Relaxed point defects in Sr6Nb2O11 (P1)

Each is one defect in a periodic cell, named by the atoms that it adds and removes. Nearby atoms may have rearranged, and its site needn't be the most stable one. Unless it was free, the lattice is the bulk crystal's, which may come from another functional.

One interstitial O atom (Nb12O67Sr36), relaxed in r2SCAN+rVV10 with the lattice free:
115
Lattice="-8.8727 5.1187 -0.0129 -0.0395 -10.2889 0.0076 3.4002 -1.7469 19.0154" pbc="T T T"
Sr -5.921 -0.014 0.007
Sr -0.008 -0.002 0.014
O -6.658 -5.26 0.992
O -0.706 -5.244 0.995
O -3.648 -0.109 0.984
O -2.473 -7.143 1.5
Nb -0.495 -7.148 1.515
O -5.421 -2.005 1.502
Nb -3.439 -2.015 1.503
O -8.365 3.121 1.5
Nb -6.382 3.127 1.503
O -0.734 -9.048 2.039
O -3.687 -3.922 1.995
O -6.612 1.23 2.03
O -5.461 -6.662 3.039
O 0.469 -6.652 3.045
Sr -5.952 -4.007 3.003
Sr -0.014 -3.999 3.028
O -2.48 -1.538 3.037
Sr -2.969 1.141 3.013
Sr -3.091 -5.681 3.568
Sr -6.036 -0.552 3.586
Sr -0.111 -0.542 3.572
O -2.52 -7.518 4.998
O -7.509 -4.356 5.033
O -5.448 -2.382 5.005
O 0.473 -2.357 5.039
O -1.576 -4.339 5.06
O -4.543 0.807 5.057
O -4.711 -5.032 5.217
O -7.659 0.097 5.225
O -1.753 0.112 5.19
Sr -0.024 -7.274 5.466
Sr -2.962 -2.134 5.469
Sr -5.895 2.999 5.461
Nb -5.948 -3.878 6.23
Nb -2.965 1.275 6.236
Nb -0.009 -3.866 6.264
Sr -0.002 -0.397 7.032
Sr -2.981 -5.509 7.065
Sr -5.938 -0.383 7.12
O -4.149 -7.783 7.341
O -7.142 -2.678 7.318
O -1.477 -8.534 7.413
O -6.373 -5.432 7.423
O -0.444 -5.446 7.439
O -1.193 -2.676 7.358
O -3.377 -0.3 7.423
O -4.457 -3.372 7.463
O -7.373 1.741 7.465
Sr -0.073 -7.379 8.927
Sr -2.977 -2.231 8.939
Sr -5.9 2.974 8.938
O 0.264 -9.96 9.432
Sr -6.119 -3.712 9.436
O -2.582 -4.739 9.494
Sr -0.057 -3.908 9.498
O -5.398 0.569 9.476
Sr -3.015 1.322 9.466
O 1.801 -6.563 10.239
O -4.087 -6.952 10.523
O -1.14 -1.844 10.473
O -1.547 -7.504 11.043
Nb -2.556 -5.801 11.04
O -4.637 -2.358 11.001
O 1.398 -2.347 11.013
Nb 0.317 -0.71 10.989
Nb -5.475 -0.572 10.967
O -6.607 -5.177 11.406
O -3.654 0.063 11.486
O -0.825 -5.005 11.582
O 1.458 -9.1 11.671
Sr 0.527 -6.923 12.487
O -6.357 -0.024 12.529
O -3.476 -5.244 12.578
Sr -2.542 -1.911 12.556
O -0.526 -0.367 12.625
Sr -5.384 3.177 12.581
Sr -5.406 -3.713 13.115
Sr 0.501 -3.634 13.104
Sr -2.364 1.41 13.072
O -0.717 -8.216 14.648
O -3.956 -7.584 14.56
O 2.006 -7.479 14.58
O -6.004 -5.547 14.56
O -0.031 -5.479 14.604
O -1.011 -2.463 14.613
O -2.995 -0.369 14.609
O -3.724 -3.069 14.703
O 2.22 -3.058 14.699
Sr -2.542 -5.332 14.957
Sr -5.497 -0.191 14.967
Sr 0.423 -0.203 14.972
Nb 0.448 -7.032 15.752
Nb -2.521 -1.905 15.796
Nb -5.46 3.235 15.781
Sr -2.486 1.544 16.546
Sr -5.48 -3.59 16.576
Sr 0.435 -3.61 16.573
O -4.269 -5.865 16.761
O 1.66 -5.871 16.813
O -1.283 -0.725 16.791
O 0.903 -8.558 16.98
O -1.125 -6.583 16.977
O -2.052 -3.407 17.038
O -4.074 -1.448 17.018
O 1.867 -1.432 17.003
O -4.973 1.729 16.996
Sr -2.649 -5.239 18.451
Sr 3.287 -5.205 18.467
Sr 0.337 -0.067 18.452
Sr 0.433 -6.892 18.989
O -5.021 -4.288 18.985
O 0.928 -4.248 18.991
O -2.028 0.887 18.985
